Relaxed structures: Rb2PoBr6

In Rb2PoBr6, one Po atom in 4 was replaced by In, Sb or Te. All runs used one cell of 36 atoms, in which the atoms and the lattice relaxed.

Rb2PoBr6 (Fm-3m), relaxed in r2SCAN (VASP):
{"group": "Fm-3m", "cell": {"a": 10.968}, "sites": [["Br", "24e", 0, 0, 0.2522], ["Po", "4a", 0, 0, 0], ["Rb", "8c", 0.25, 0.25, 0.25]]}

In substituting for Po in Rb2PoBr6 (Fm-3m), 1 in 4, spin-polarized, relaxed in r2SCAN (VASP):
{"group": "Pm-3m", "cell": {"a": 10.895}, "sites": [["Br", "6e", 0, 0, 0.2462], ["Br", "6f", 0.2528, 0.5, 0.5], ["Br", "12h", 0, 0.2464, 0.5], ["In", "1a", 0, 0, 0], ["Po", "3c", 0, 0.5, 0.5], ["Rb", "8g", 0.2449, 0.2449, 0.2449]]}

Sb substituting for Po in Rb2PoBr6 (Fm-3m), 1 in 4, spin-polarized, relaxed in r2SCAN (VASP):
{"group": "Pm-3m", "cell": {"a": 10.931}, "sites": [["Br", "6e", 0, 0, 0.2459], ["Br", "6f", 0.2527, 0.5, 0.5], ["Br", "12h", 0, 0.2469, 0.5], ["Po", "3c", 0, 0.5, 0.5], ["Rb", "8g", 0.249, 0.249, 0.249], ["Sb", "1a", 0, 0, 0]]}

Sb substituting for Po in Rb2PoBr6 (Fm-3m), 1 in 4, spin-polarized, relaxed in PBEsol (VASP):
{"group": "Pm-3m", "cell": {"a": 10.784}, "sites": [["Br", "6e", 0, 0, 0.2486], ["Br", "6f", 0.2559, 0.5, 0.5], ["Br", "12h", 0, 0.2445, 0.5], ["Po", "3c", 0, 0.5, 0.5], ["Rb", "8g", 0.249, 0.249, 0.249], ["Sb", "1a", 0, 0, 0]]}

Te substituting for Po in Rb2PoBr6 (Fm-3m), 1 in 4, relaxed in r2SCAN (VASP):
{"group": "Pm-3m", "cell": {"a": 10.943}, "sites": [["Br", "6e", 0, 0, 0.248], ["Br", "6f", 0.2525, 0.5, 0.5], ["Br", "12h", 0, 0.2472, 0.5], ["Po", "3c", 0, 0.5, 0.5], ["Rb", "8g", 0.2492, 0.2492, 0.2492], ["Te", "1a", 0, 0, 0]]}

Te substituting for Po in Rb2PoBr6 (Fm-3m), 1 in 4, relaxed in PBEsol (VASP):
{"group": "Pm-3m", "cell": {"a": 10.795}, "sites": [["Br", "6e", 0, 0, 0.2503], ["Br", "6f", 0.2556, 0.5, 0.5], ["Br", "12h", 0, 0.2448, 0.5], ["Po", "3c", 0, 0.5, 0.5], ["Rb", "8g", 0.2493, 0.2493, 0.2493], ["Te", "1a", 0, 0, 0]]}
